Relaxed surfaces of Ti9O17 (P-1)

Miller indices refer to the conventional cell with roughly a = 5.5 Å, b = 7.1 Å, c = 14.7 Å, alpha = 96.6°, beta = 90.4°, gamma = 108.5°. A slab's termination, or an adsorbate's site, needn't be the most stable one. Unless it was free, the lattice is the bulk crystal's, which may come from another functional.

A (10-4) slab with H2O added as an adsorbate (H2O103Ti54, net moment 2 μB), relaxed in r2SCAN+U with the first 49 atoms held:
159
Lattice="7.1381 0 0 -1.532 25.0703 0 0 0 24.0797" pbc="T T F"
O 5.327 3.979 6.199
O 6.57 6.709 6.18
O 4.152 1.293 6.365
O -0.279 11.093 6.519
O 1.424 23.646 6.515
O -0.914 18.236 6.746
O 0.243 20.955 6.686
O 3.048 10.035 6.85
O 4.374 12.634 6.865
O 5.128 15.462 6.875
O 5.33 8.909 7.024
O 1.819 7.324 7.146
Ti 5.07 10.882 7.12
O 4.068 6.283 7.158
O 2.885 3.554 7.336
O 0.643 4.547 7.289
Ti 5.89 5.326 7.26
Ti 4.742 2.748 7.401
Ti -0.106 7.887 7.432
Ti 3.578 8.176 7.392
Ti 1.335 10.792 7.381
Ti 3.548 0.059 7.481
O 1.686 0.843 7.485
O 6.584 1.849 7.462
Ti 2.366 5.451 7.549
Ti 1.171 2.739 7.712
O 3.677 17.837 7.745
O 4.882 20.529 7.739
Ti 0.806 22.435 7.655
O -1.048 23.219 7.662
O 3.847 24.226 7.663
Ti 5.462 17.043 7.832
Ti -0.419 19.711 7.778
Ti 7.108 0.04 7.895
Ti 4.448 14.138 7.872
O 2.633 21.531 7.865
O 2.613 15.154 7.953
O 1.429 18.842 8.037
Ti 4.375 22.415 8.09
Ti 0.931 14.152 8.155
Ti 3.187 19.715 8.192
O 1.632 12.341 8.251
O 0.215 16.148 8.34
Ti 1.952 17.027 8.311
O 0.726 9.499 8.444
O 5.341 4.134 8.745
O 6.525 6.781 8.703
O 6.184 13.628 8.715
O 4.124 1.424 8.9
O 5.08 10.947 8.91
O 1.34 23.799 9.071
O 3.647 8.273 9.159
O 2.393 5.515 9.321
O 5.988 18.375 9.287
O 0.049 21.05 9.272
O 1.19 2.793 9.511
O 4.845 15.728 9.48
O 0.002 0.137 9.694
O 3.694 13.286 9.798
O 4.43 22.458 9.874
O 3.317 19.707 9.975
O 1.253 14.259 10.136
Ti -0.577 15.198 10.143
O 2.313 16.964 10.056
Ti 5.562 12.391 10.234
O 2.526 10.54 10.341
Ti 4.351 9.723 10.399
O 0.244 11.563 10.432
Ti 1.997 12.367 10.48
Ti 3.132 15.12 10.453
Ti 3.041 6.956 10.608
O 1.247 7.789 10.599
O 6.114 8.877 10.554
Ti 4.158 1.575 10.737
O 4.85 6.136 10.72
Ti 0.738 9.686 10.665
O 5.954 2.364 10.85
O 3.616 3.431 10.808
Ti 1.809 4.246 10.782
Ti 5.38 4.295 10.819
O 0.023 5.081 10.763
Ti 6.634 6.974 10.815
Ti 0.573 1.576 10.948
Ti 1.373 23.94 10.885
O 2.376 0.747 10.969
O 3.151 24.744 11.016
Ti -1.013 18.525 11.11
Ti 0.106 21.219 11.074
O 1.897 22.046 11.139
O -0.393 23.097 11.232
Ti 4.944 23.958 11.155
Ti 3.644 21.241 11.306
Ti 2.671 18.437 11.391
O 0.846 19.373 11.439
O -0.211 16.662 11.475
O 5.929 13.901 11.564
O 4.847 11.229 11.705
O 5.502 20.372 11.702
O 3.677 8.452 11.863
O 2.427 5.668 12.071
O 4.382 17.891 12.055
O 1.213 2.946 12.233
O 2.062 12.588 12.298
O 3.253 15.262 12.277
O 0.019 0.325 12.408
O 0.777 9.818 12.496
O 4.211 22.716 12.622
O 6.646 7.109 12.664
O 5.423 4.375 12.801
O 3.067 19.97 12.805
O 4.246 1.755 12.873
O 1.403 24.107 13.142
Ti 0.123 16.631 13.225
O 1.863 17.51 13.201
O 0.437 21.269 13.337
Ti 6.07 13.915 13.355
Ti 4.881 11.226 13.49
O 0.669 14.809 13.519
O -0.591 18.471 13.506
Ti 1.212 19.477 13.508
Ti 3.682 8.517 13.63
Ti 4.786 19.474 13.643
O -0.512 12.11 13.7
Ti 3.774 16.577 13.713
Ti 2.455 5.814 13.835
O 4.37 13.114 13.828
Ti 2.517 13.91 13.769
O 5.553 15.803 13.8
O 5.411 9.402 13.898
O 3.162 10.41 13.893
Ti 1.32 11.192 13.895
Ti 1.261 3.101 14.025
O 1.951 7.701 14.046
Ti 3.741 0.659 14.143
O 4.193 6.686 14.077
Ti 0.105 8.508 14.06
Ti 0.056 0.391 14.202
O 0.735 4.963 14.217
Ti 6.026 5.837 14.172
Ti 0.768 22.816 14.181
Ti 4.857 3.226 14.321
O 2.979 3.975 14.284
O 1.814 1.213 14.447
O 6.709 2.259 14.437
Ti 4.207 22.741 14.404
O 3.916 24.709 14.548
O 4.065 18.191 14.691
O 4.843 20.986 14.671
O -0.951 23.58 14.706
O 3.008 15.409 14.804
O 1.87 12.674 14.874
O 0.695 9.976 15.038
O 2.396 22.463 15.052
O 6.636 7.253 15.189
O 4.209 1.835 15.401
O 5.435 4.576 15.359
O 1.92 19.782 15.493
H 2.25 20.715 15.545
H 2.713 19.202 15.556

A (10-4) slab with H2O added as an adsorbate (H2O103Ti54, net moment 2 μB), relaxed in r2SCAN+U with the first 49 atoms held:
159
Lattice="7.1381 0 0 -1.532 25.0703 0 0 0 24.0797" pbc="T T F"
O 5.327 3.979 6.199
O 6.57 6.709 6.18
O 4.152 1.293 6.365
O -0.279 11.093 6.519
O 1.424 23.646 6.515
O -0.914 18.236 6.746
O 0.243 20.955 6.686
O 3.048 10.035 6.85
O 4.374 12.634 6.865
O 5.128 15.462 6.875
O 5.33 8.909 7.024
O 1.819 7.324 7.146
Ti 5.07 10.882 7.12
O 4.068 6.283 7.158
O 2.885 3.554 7.336
O 0.643 4.547 7.289
Ti 5.89 5.326 7.26
Ti 4.742 2.748 7.401
Ti -0.106 7.887 7.432
Ti 3.578 8.176 7.392
Ti 1.335 10.792 7.381
Ti 3.548 0.059 7.481
O 1.686 0.843 7.485
O 6.584 1.849 7.462
Ti 2.366 5.451 7.549
Ti 1.171 2.739 7.712
O 3.677 17.837 7.745
O 4.882 20.529 7.739
Ti 0.806 22.435 7.655
O -1.048 23.219 7.662
O 3.847 24.226 7.663
Ti 5.462 17.043 7.832
Ti -0.419 19.711 7.778
Ti 7.108 0.04 7.895
Ti 4.448 14.138 7.872
O 2.633 21.531 7.865
O 2.613 15.154 7.953
O 1.429 18.842 8.037
Ti 4.375 22.415 8.09
Ti 0.931 14.152 8.155
Ti 3.187 19.715 8.192
O 1.632 12.341 8.251
O 0.215 16.148 8.34
Ti 1.952 17.027 8.311
O 0.726 9.499 8.444
O 5.341 4.134 8.745
O 6.525 6.781 8.703
O 6.184 13.628 8.715
O 4.124 1.424 8.9
O 5.078 10.948 8.909
O 1.346 23.793 9.075
O 3.645 8.273 9.159
O 2.391 5.517 9.321
O 5.996 18.378 9.287
O 0.053 21.055 9.269
O 1.186 2.792 9.511
O 4.846 15.732 9.481
O 0.002 0.135 9.69
O 3.694 13.288 9.799
O 4.43 22.455 9.873
O 3.315 19.708 9.978
O 1.252 14.259 10.133
Ti -0.576 15.2 10.143
O 2.316 16.972 10.056
Ti 5.562 12.392 10.233
O 2.524 10.539 10.341
Ti 4.347 9.725 10.398
O 0.242 11.563 10.431
Ti 1.996 12.367 10.481
Ti 3.131 15.123 10.456
Ti 3.037 6.958 10.608
O 1.243 7.788 10.601
O 6.111 8.876 10.553
Ti 4.152 1.579 10.746
O 4.846 6.136 10.716
Ti 0.735 9.687 10.665
O 3.611 3.428 10.808
Ti 1.803 4.25 10.779
Ti 5.376 4.296 10.81
O 0.018 5.081 10.764
Ti 6.628 6.976 10.816
Ti 0.568 1.57 10.943
O 5.947 2.361 10.854
Ti 1.385 23.94 10.888
O 2.373 0.738 10.97
O 3.153 24.742 11.016
Ti -1.009 18.526 11.113
Ti 0.101 21.248 11.058
Ti 4.944 23.959 11.148
O 1.898 22.04 11.154
O -0.388 23.102 11.216
Ti 3.658 21.24 11.316
Ti 2.695 18.437 11.399
O -0.196 16.662 11.475
O 0.858 19.405 11.456
O 5.927 13.903 11.563
O 4.845 11.229 11.704
O 5.524 20.382 11.695
O 3.673 8.453 11.862
O 2.422 5.67 12.07
O 4.388 17.886 12.061
O 1.206 2.942 12.226
O 2.059 12.584 12.298
O 3.242 15.265 12.28
O 0.014 0.319 12.397
O 0.77 9.816 12.497
O 4.256 22.712 12.595
O 6.636 7.107 12.664
O 5.408 4.375 12.798
O 3.088 19.978 12.832
O 4.219 1.732 12.891
Ti 0.132 16.629 13.226
O 1.857 17.536 13.233
O 1.409 24.089 13.155
Ti 6.067 13.914 13.353
Ti 1.196 19.531 13.443
Ti 4.878 11.225 13.488
O 0.671 14.807 13.517
O -0.578 18.468 13.516
O 0.491 21.293 13.454
Ti 3.674 8.518 13.629
O -0.515 12.109 13.7
Ti 3.775 16.573 13.73
Ti 4.788 19.447 13.679
Ti 2.447 5.814 13.833
O 4.368 13.113 13.825
Ti 2.516 13.909 13.771
O 5.558 15.8 13.799
O 5.405 9.402 13.899
O 3.157 10.41 13.893
Ti 1.315 11.192 13.895
Ti 1.236 3.104 14.013
O 1.942 7.701 14.046
O 4.183 6.687 14.08
Ti 0.098 8.51 14.061
Ti 0.028 0.383 14.188
Ti 3.729 0.647 14.196
O 0.721 4.969 14.215
Ti 6.016 5.84 14.172
Ti 4.841 3.228 14.307
O 2.962 3.975 14.281
Ti 0.874 22.866 14.306
O 6.681 2.265 14.421
Ti 4.302 22.694 14.388
O 1.782 1.238 14.477
O 3.917 24.711 14.573
O 4.091 18.153 14.698
O 4.965 20.961 14.664
O -0.956 23.595 14.7
O 3.008 15.395 14.813
O 1.866 12.672 14.876
O 0.689 9.975 15.039
O 2.555 22.394 15.003
O 6.626 7.253 15.191
O 4.199 1.852 15.432
O 5.419 4.573 15.354
O 1.376 24.387 16.022
H 2.456 0.042 16.475
H 2.175 24.143 16.504

A (10-4) slab with H2O added as an adsorbate (H2O103Ti54, net moment 2 μB), relaxed in r2SCAN+U with the first 49 atoms held:
159
Lattice="7.1381 0 0 -1.532 25.0703 0 0 0 24.0797" pbc="T T F"
O 5.327 3.979 6.199
O 6.57 6.709 6.18
O 4.152 1.293 6.365
O -0.279 11.093 6.519
O 1.424 23.646 6.515
O -0.914 18.236 6.746
O 0.243 20.955 6.686
O 3.048 10.035 6.85
O 4.374 12.634 6.865
O 5.128 15.462 6.875
O 5.33 8.909 7.024
O 1.819 7.324 7.146
Ti 5.07 10.882 7.12
O 4.068 6.283 7.158
O 2.885 3.554 7.336
O 0.643 4.547 7.289
Ti 5.89 5.326 7.26
Ti 4.742 2.748 7.401
Ti -0.106 7.887 7.432
Ti 3.578 8.176 7.392
Ti 1.335 10.792 7.381
Ti 3.548 0.059 7.481
O 1.686 0.843 7.485
O 6.584 1.849 7.462
Ti 2.366 5.451 7.549
Ti 1.171 2.739 7.712
O 3.677 17.837 7.745
O 4.882 20.529 7.739
Ti 0.806 22.435 7.655
O -1.048 23.219 7.662
O 3.847 24.226 7.663
Ti 5.462 17.043 7.832
Ti -0.419 19.711 7.778
Ti 7.108 0.04 7.895
Ti 4.448 14.138 7.872
O 2.633 21.531 7.865
O 2.613 15.154 7.953
O 1.429 18.842 8.037
Ti 4.375 22.415 8.09
Ti 0.931 14.152 8.155
Ti 3.187 19.715 8.192
O 1.632 12.341 8.251
O 0.215 16.148 8.34
Ti 1.952 17.027 8.311
O 0.726 9.499 8.444
O 5.341 4.134 8.745
O 6.525 6.781 8.703
O 6.184 13.628 8.715
O 4.124 1.424 8.9
O 5.081 10.946 8.904
O 1.337 23.789 9.069
O 3.629 8.238 9.159
O 2.392 5.522 9.347
O 5.989 18.363 9.286
O 0.05 21.035 9.272
O 1.213 2.886 9.493
O 4.842 15.718 9.482
O 7.109 0.065 9.676
O 3.692 13.278 9.802
O 4.432 22.455 9.877
O 3.318 19.718 9.981
O 1.252 14.249 10.134
Ti -0.578 15.199 10.142
O 2.318 16.958 10.055
Ti 5.564 12.389 10.232
O 2.521 10.532 10.325
Ti 4.34 9.708 10.378
O 0.244 11.553 10.421
O 6.116 8.878 10.522
Ti 1.992 12.361 10.481
Ti 3.129 15.111 10.457
O 1.246 7.786 10.596
Ti 0.736 9.663 10.61
Ti 4.145 1.549 10.738
Ti 5.395 4.245 10.714
O 4.843 6.137 10.702
Ti 3.022 6.905 10.67
O 5.916 2.392 10.839
O 3.609 3.461 10.796
O 0.022 5.092 10.759
Ti 6.606 6.959 10.813
Ti 0.581 1.565 10.904
Ti 1.876 4.362 10.871
Ti 1.369 23.945 10.886
O 2.374 0.743 10.96
O 3.109 24.762 11.027
Ti -1.026 18.507 11.114
Ti 0.122 21.233 11.069
O 1.91 22.027 11.147
Ti 4.937 23.921 11.161
Ti 3.672 21.255 11.326
O -0.362 23.044 11.269
Ti 2.695 18.432 11.382
O 0.86 19.359 11.445
O -0.201 16.65 11.48
O 5.932 13.897 11.56
O 4.846 11.215 11.688
O 5.508 20.36 11.723
O 3.682 8.436 11.819
O 2.42 5.65 12.096
O 4.374 17.845 12.051
O 1.245 3.017 12.172
O 2.045 12.557 12.309
O 3.236 15.239 12.282
O 7.118 0.274 12.412
O 0.76 9.812 12.48
O 6.608 7.137 12.657
O 4.209 22.719 12.656
O 5.418 4.386 12.808
O 3.088 19.973 12.821
O 4.238 1.766 12.891
O 1.389 24.115 13.127
Ti 0.122 16.627 13.231
O 1.861 17.516 13.227
Ti 6.072 13.909 13.352
Ti 1.209 19.48 13.432
O 0.443 21.216 13.377
Ti 4.881 11.222 13.474
O 0.673 14.803 13.526
O -0.585 18.455 13.529
Ti 3.689 8.488 13.592
O -0.507 12.108 13.693
Ti 3.791 16.604 13.718
Ti 4.793 19.5 13.686
O 4.37 13.108 13.816
Ti 2.531 13.947 13.773
O 5.556 15.794 13.798
Ti 0.151 8.611 13.944
O 5.425 9.397 13.88
O 3.168 10.412 13.871
Ti 1.358 11.247 13.87
Ti 1.259 3.108 13.961
Ti 5.967 5.732 14.005
O 4.228 6.714 14.024
O 1.939 7.757 13.954
Ti 3.725 0.638 14.132
O 0.68 4.949 14.133
Ti 0.053 0.382 14.179
Ti 2.421 5.837 14.234
Ti 0.761 22.82 14.176
Ti 4.844 3.18 14.349
O 2.962 3.947 14.275
O 1.811 1.227 14.4
O 6.696 2.272 14.401
Ti 4.172 22.744 14.44
O 3.909 24.712 14.552
O 4.094 18.17 14.681
O 4.859 20.994 14.705
O -0.937 23.588 14.715
O 3.019 15.406 14.808
O 1.88 12.679 14.879
O 0.702 9.978 15.001
O 2.364 22.529 15.04
O -0.428 7.24 15.238
O 5.402 4.603 15.332
O 4.196 1.817 15.415
H 0.187 6.978 15.936
O 2.369 6.043 16.056
H 2.997 5.608 16.641

A (10-4) slab with H2O added as an adsorbate (H2O103Ti54, net moment 2 μB), relaxed in r2SCAN+U with the first 49 atoms held:
159
Lattice="7.1381 0 0 -1.532 25.0703 0 0 0 24.0797" pbc="T T F"
O 5.327 3.979 6.199
O 6.57 6.709 6.18
O 4.152 1.293 6.365
O -0.279 11.093 6.519
O 1.424 23.646 6.515
O -0.914 18.236 6.746
O 0.243 20.955 6.686
O 3.048 10.035 6.85
O 4.374 12.634 6.865
O 5.128 15.462 6.875
O 5.33 8.909 7.024
O 1.819 7.324 7.146
Ti 5.07 10.882 7.12
O 4.068 6.283 7.158
O 2.885 3.554 7.336
O 0.643 4.547 7.289
Ti 5.89 5.326 7.26
Ti 4.742 2.748 7.401
Ti -0.106 7.887 7.432
Ti 3.578 8.176 7.392
Ti 1.335 10.792 7.381
Ti 3.548 0.059 7.481
O 1.686 0.843 7.485
O 6.584 1.849 7.462
Ti 2.366 5.451 7.549
Ti 1.171 2.739 7.712
O 3.677 17.837 7.745
O 4.882 20.529 7.739
Ti 0.806 22.435 7.655
O -1.048 23.219 7.662
O 3.847 24.226 7.663
Ti 5.462 17.043 7.832
Ti -0.419 19.711 7.778
Ti 7.108 0.04 7.895
Ti 4.448 14.138 7.872
O 2.633 21.531 7.865
O 2.613 15.154 7.953
O 1.429 18.842 8.037
Ti 4.375 22.415 8.09
Ti 0.931 14.152 8.155
Ti 3.187 19.715 8.192
O 1.632 12.341 8.251
O 0.215 16.148 8.34
Ti 1.952 17.027 8.311
O 0.726 9.499 8.444
O 5.341 4.134 8.745
O 6.525 6.781 8.703
O 6.184 13.628 8.715
O 4.124 1.424 8.9
O 5.077 10.942 8.908
O 1.34 23.796 9.074
O 3.647 8.27 9.159
O 2.394 5.514 9.321
O 5.998 18.369 9.296
O 0.048 21.057 9.264
O 1.19 2.793 9.511
O 4.847 15.726 9.481
O 0.004 0.134 9.695
O 3.69 13.282 9.789
O 4.429 22.46 9.875
O 3.316 19.711 9.974
O 1.251 14.257 10.134
O 2.311 16.961 10.057
Ti 5.56 12.388 10.224
Ti -0.572 15.219 10.161
O 2.524 10.537 10.335
Ti 4.349 9.721 10.4
O 0.241 11.56 10.429
Ti 3.132 15.113 10.449
Ti 1.996 12.365 10.469
Ti 3.04 6.956 10.609
O 1.247 7.787 10.599
O 6.114 8.875 10.553
Ti 4.157 1.576 10.736
O 4.851 6.135 10.72
Ti 0.737 9.685 10.662
O 5.955 2.363 10.848
O 3.617 3.431 10.81
Ti 1.811 4.247 10.782
Ti 5.383 4.295 10.815
O 0.024 5.081 10.762
Ti 6.633 6.974 10.815
Ti 0.574 1.575 10.948
Ti 1.379 23.94 10.889
O 2.377 0.748 10.962
O 3.151 24.744 11.014
Ti -1.005 18.492 11.133
Ti 0.09 21.226 11.058
O 1.892 22.041 11.15
O -0.396 23.093 11.237
Ti 4.944 23.96 11.159
Ti 3.651 21.244 11.31
Ti 2.688 18.429 11.38
O 0.858 19.387 11.42
O 5.907 13.895 11.544
O -0.235 16.638 11.535
O 4.841 11.228 11.702
O 5.503 20.369 11.692
O 3.675 8.45 11.864
O 2.428 5.667 12.072
O 4.372 17.859 12.053
O 1.215 2.943 12.232
O 2.066 12.575 12.294
O 3.266 15.244 12.272
O 0.029 0.323 12.407
O 0.775 9.817 12.496
O 4.213 22.718 12.626
O 6.647 7.107 12.664
O 5.428 4.374 12.802
O 3.083 19.973 12.813
O 4.254 1.752 12.874
O 1.871 17.526 13.148
O 1.394 24.12 13.117
Ti 6.063 13.907 13.33
Ti 0.141 16.629 13.322
Ti 1.205 19.482 13.414
O 0.442 21.232 13.364
Ti 4.874 11.222 13.486
O 0.659 14.765 13.464
O -0.605 18.493 13.474
Ti 3.681 8.514 13.631
O -0.521 12.105 13.693
Ti 2.511 13.894 13.744
Ti 3.797 16.583 13.688
Ti 4.784 19.48 13.67
Ti 2.459 5.81 13.836
O 4.357 13.109 13.833
O 5.537 15.772 13.838
O 5.408 9.4 13.898
O 3.155 10.407 13.898
Ti 1.313 11.185 13.891
Ti 1.266 3.097 14.024
O 1.95 7.698 14.048
Ti 3.755 0.653 14.143
O 4.195 6.683 14.079
Ti 0.103 8.504 14.059
Ti 0.075 0.383 14.202
O 0.74 4.961 14.218
Ti 6.029 5.833 14.171
Ti 0.782 22.824 14.169
Ti 4.864 3.223 14.321
O 2.987 3.973 14.283
O 1.828 1.217 14.445
O 6.719 2.256 14.439
Ti 4.192 22.736 14.413
O 3.937 24.714 14.545
O 4.083 18.157 14.669
O 4.869 20.996 14.676
O -0.919 23.589 14.713
O 2.931 15.442 14.797
O 1.857 12.682 14.871
O 0.69 9.976 15.039
O 2.394 22.531 15.022
O 6.636 7.251 15.191
O 4.22 1.832 15.4
O 5.44 4.572 15.36
H 1.556 16.238 15.483
O 0.707 16.751 15.472
H 0.108 16.334 16.1

A (10-4) slab with H2O added as an adsorbate (H2O103Ti54, net moment 2 μB), relaxed in r2SCAN+U with the first 49 atoms held:
159
Lattice="7.1381 0 0 -1.532 25.0703 0 0 0 24.0797" pbc="T T F"
O 5.327 3.979 6.199
O 6.57 6.709 6.18
O 4.152 1.293 6.365
O -0.279 11.093 6.519
O 1.424 23.646 6.515
O -0.914 18.236 6.746
O 0.243 20.955 6.686
O 3.048 10.035 6.85
O 4.374 12.634 6.865
O 5.128 15.462 6.875
O 5.33 8.909 7.024
O 1.819 7.324 7.146
Ti 5.07 10.882 7.12
O 4.068 6.283 7.158
O 2.885 3.554 7.336
O 0.643 4.547 7.289
Ti 5.89 5.326 7.26
Ti 4.742 2.748 7.401
Ti -0.106 7.887 7.432
Ti 3.578 8.176 7.392
Ti 1.335 10.792 7.381
Ti 3.548 0.059 7.481
O 1.686 0.843 7.485
O 6.584 1.849 7.462
Ti 2.366 5.451 7.549
Ti 1.171 2.739 7.712
O 3.677 17.837 7.745
O 4.882 20.529 7.739
Ti 0.806 22.435 7.655
O -1.048 23.219 7.662
O 3.847 24.226 7.663
Ti 5.462 17.043 7.832
Ti -0.419 19.711 7.778
Ti 7.108 0.04 7.895
Ti 4.448 14.138 7.872
O 2.633 21.531 7.865
O 2.613 15.154 7.953
O 1.429 18.842 8.037
Ti 4.375 22.415 8.09
Ti 0.931 14.152 8.155
Ti 3.187 19.715 8.192
O 1.632 12.341 8.251
O 0.215 16.148 8.34
Ti 1.952 17.027 8.311
O 0.726 9.499 8.444
O 5.341 4.134 8.745
O 6.525 6.781 8.703
O 6.184 13.628 8.715
O 4.124 1.424 8.9
O 5.082 10.947 8.909
O 1.34 23.804 9.067
O 3.647 8.272 9.158
O 2.391 5.514 9.321
O 5.985 18.375 9.284
O 0.043 21.052 9.269
O 1.187 2.795 9.511
O 4.848 15.729 9.482
O -0.004 0.144 9.692
O 3.696 13.285 9.795
O 4.42 22.451 9.875
O 3.316 19.695 9.976
O 1.254 14.259 10.133
Ti -0.575 15.202 10.144
O 2.317 16.959 10.055
Ti 5.566 12.391 10.232
O 2.528 10.539 10.338
Ti 4.352 9.723 10.398
O 0.245 11.563 10.433
Ti 2.001 12.366 10.478
Ti 3.136 15.118 10.454
Ti 3.041 6.956 10.608
O 1.247 7.788 10.598
O 6.116 8.876 10.555
Ti 4.158 1.575 10.736
O 4.85 6.137 10.72
Ti 0.74 9.685 10.664
O 5.951 2.367 10.849
O 3.613 3.434 10.807
Ti 1.805 4.247 10.782
Ti 5.376 4.295 10.821
O 0.022 5.081 10.762
Ti 6.633 6.973 10.816
Ti 0.574 1.577 10.947
Ti 1.367 23.943 10.881
O 2.37 0.753 10.964
O 3.145 24.749 11.014
Ti -1.013 18.531 11.1
Ti 0.097 21.226 11.078
O 1.89 22.05 11.128
Ti 4.938 23.957 11.15
O -0.4 23.11 11.212
Ti 3.626 21.231 11.301
Ti 2.65 18.425 11.404
O 0.846 19.381 11.418
O -0.202 16.674 11.478
O 5.93 13.902 11.563
O 4.852 11.227 11.703
O 5.483 20.364 11.706
O 3.677 8.451 11.862
O 2.426 5.668 12.07
O 4.395 17.916 12.069
O 1.209 2.947 12.233
O 2.074 12.584 12.296
O 3.278 15.257 12.277
O 0.014 0.327 12.405
O 0.78 9.817 12.495
O 4.202 22.714 12.613
O 6.646 7.106 12.664
O 5.419 4.376 12.8
O 3.016 19.974 12.835
O 4.24 1.759 12.87
O 1.39 24.116 13.136
Ti 0.156 16.608 13.223
O 1.883 17.465 13.223
O 0.4 21.313 13.278
Ti 6.07 13.915 13.353
Ti 4.891 11.219 13.487
O 0.685 14.802 13.499
O -0.538 18.511 13.55
Ti 1.179 19.494 13.518
Ti 3.681 8.516 13.629
Ti 4.777 19.476 13.64
O -0.505 12.111 13.696
Ti 3.776 16.573 13.72
Ti 2.455 5.811 13.834
O 4.378 13.109 13.829
Ti 2.535 13.899 13.767
O 5.575 15.807 13.801
O 5.414 9.399 13.895
O 3.167 10.409 13.892
Ti 1.323 11.188 13.894
Ti 1.254 3.101 14.025
O 1.951 7.699 14.046
Ti 3.731 0.658 14.135
O 4.192 6.684 14.077
Ti 0.107 8.505 14.06
Ti 0.05 0.389 14.198
O 0.733 4.963 14.216
Ti 6.023 5.835 14.172
Ti 0.75 22.817 14.171
Ti 4.852 3.223 14.323
O 2.975 3.973 14.284
O 1.806 1.214 14.446
O 6.702 2.257 14.436
Ti 4.184 22.742 14.394
O 3.905 24.706 14.54
O 4.089 18.186 14.697
O 4.832 20.983 14.661
O -0.964 23.582 14.705
O 3.029 15.393 14.807
O 1.875 12.672 14.873
O 0.697 9.974 15.036
O 2.385 22.445 15.033
O 6.634 7.252 15.189
O 4.203 1.832 15.397
O 5.431 4.574 15.359
O 1.94 19.755 15.476
H 2.731 19.181 15.556
H 2.248 20.688 15.561

A (10-4) slab with NH3 added as an adsorbate (H3NO102Ti54, net moment 2 μB), relaxed in r2SCAN+U with the first 49 atoms held:
160
Lattice="7.1381 0 0 -1.532 25.0703 0 0 0 24.0797" pbc="T T F"
O 5.327 3.979 6.199
O 6.57 6.709 6.18
O 4.152 1.293 6.365
O -0.279 11.093 6.519
O 1.424 23.646 6.515
O -0.914 18.236 6.746
O 0.243 20.955 6.686
O 3.048 10.035 6.85
O 4.374 12.634 6.865
O 5.128 15.462 6.875
O 5.33 8.909 7.024
O 1.819 7.324 7.146
Ti 5.07 10.882 7.12
O 4.068 6.283 7.158
O 2.885 3.554 7.336
O 0.643 4.547 7.289
Ti 5.89 5.326 7.26
Ti 4.742 2.748 7.401
Ti -0.106 7.887 7.432
Ti 3.578 8.176 7.392
Ti 1.335 10.792 7.381
Ti 3.548 0.059 7.481
O 1.686 0.843 7.485
O 6.584 1.849 7.462
Ti 2.366 5.451 7.549
Ti 1.171 2.739 7.712
O 3.677 17.837 7.745
O 4.882 20.529 7.739
Ti 0.806 22.435 7.655
O -1.048 23.219 7.662
O 3.847 24.226 7.663
Ti 5.462 17.043 7.832
Ti -0.419 19.711 7.778
Ti 7.108 0.04 7.895
Ti 4.448 14.138 7.872
O 2.633 21.531 7.865
O 2.613 15.154 7.953
O 1.429 18.842 8.037
Ti 4.375 22.415 8.09
Ti 0.931 14.152 8.155
Ti 3.187 19.715 8.192
O 1.632 12.341 8.251
O 0.215 16.148 8.34
Ti 1.952 17.027 8.311
O 0.726 9.499 8.444
O 5.341 4.134 8.745
O 6.525 6.781 8.703
O 6.184 13.628 8.715
O 4.124 1.424 8.9
O 5.078 10.944 8.908
O 1.347 23.814 9.063
O 3.647 8.268 9.158
O 2.395 5.512 9.321
O 5.984 18.37 9.286
O 0.057 21.049 9.261
O 1.194 2.795 9.511
O 4.842 15.724 9.479
O 0.005 0.145 9.692
O 3.69 13.283 9.795
O 4.42 22.454 9.874
O 3.298 19.701 9.978
O 1.249 14.254 10.13
Ti -0.58 15.198 10.142
O 2.319 16.971 10.058
Ti 5.562 12.388 10.232
O 2.525 10.535 10.338
Ti 4.35 9.719 10.4
O 0.241 11.557 10.43
Ti 3.125 15.118 10.442
Ti 1.995 12.36 10.474
Ti 3.043 6.953 10.609
O 1.249 7.783 10.598
O 6.114 8.871 10.553
Ti 4.162 1.567 10.734
O 4.852 6.131 10.722
Ti 0.736 9.679 10.663
O 5.959 2.364 10.849
O 3.62 3.431 10.808
Ti 1.813 4.246 10.782
Ti 5.382 4.287 10.815
O 0.027 5.077 10.761
Ti 6.634 6.967 10.815
Ti 0.585 1.577 10.946
Ti 1.378 23.929 10.874
O 2.381 0.754 10.968
O 3.157 24.749 11.025
Ti -1.002 18.54 11.107
Ti 0.099 21.219 11.08
O 1.911 22.058 11.107
Ti 4.953 23.953 11.143
O -0.388 23.114 11.194
Ti 3.636 21.226 11.313
Ti 2.6 18.458 11.412
O 0.842 19.381 11.438
O -0.207 16.663 11.464
O 5.922 13.897 11.557
O 4.845 11.222 11.702
O 5.485 20.38 11.661
O 3.676 8.447 11.861
O 2.432 5.663 12.072
O 4.363 17.937 12.088
O 1.212 2.951 12.233
O 2.054 12.573 12.297
O 3.24 15.252 12.273
O 0.045 0.319 12.405
O 0.773 9.806 12.495
O 4.235 22.701 12.628
O 6.647 7.097 12.665
O 5.43 4.367 12.806
O 4.252 1.76 12.868
O 3.03 19.995 12.901
Ti 0.13 16.624 13.216
O 1.852 17.496 13.225
O 0.436 21.337 13.204
O 1.395 24.106 13.15
Ti 6.06 13.908 13.35
Ti 4.879 11.217 13.487
O 0.66 14.791 13.514
O -0.624 18.455 13.468
Ti 3.679 8.516 13.629
Ti 4.698 19.313 13.599
O -0.519 12.096 13.7
Ti 3.737 16.511 13.715
Ti 1.142 19.476 13.686
Ti 2.466 5.811 13.836
O 4.359 13.096 13.821
Ti 2.495 13.867 13.767
O 5.541 15.781 13.788
O 5.409 9.389 13.898
O 3.157 10.397 13.893
Ti 1.303 11.166 13.895
Ti 1.255 3.117 14.024
O 1.952 7.689 14.048
Ti 3.742 0.655 14.123
O 4.197 6.677 14.081
Ti 0.098 8.49 14.061
Ti 0.121 0.384 14.193
O 0.742 4.962 14.221
Ti 6.019 5.827 14.172
Ti 0.8 22.773 14.174
Ti 4.863 3.215 14.323
O 2.988 3.967 14.288
O 1.837 1.221 14.441
O 6.726 2.243 14.44
Ti 4.196 22.82 14.396
O 3.943 24.711 14.524
O 4.089 18.106 14.705
O -0.924 23.576 14.723
O 2.993 15.359 14.817
O 5.002 20.958 14.752
O 1.857 12.648 14.883
O 0.688 9.956 15.043
O 2.479 22.48 14.996
O 6.635 7.238 15.194
H 5.85 20.882 15.223
O 4.227 1.811 15.394
O 5.444 4.56 15.363
N 0.972 19.859 15.604
H 1.723 20.347 16.08
H 0.603 19.165 16.244
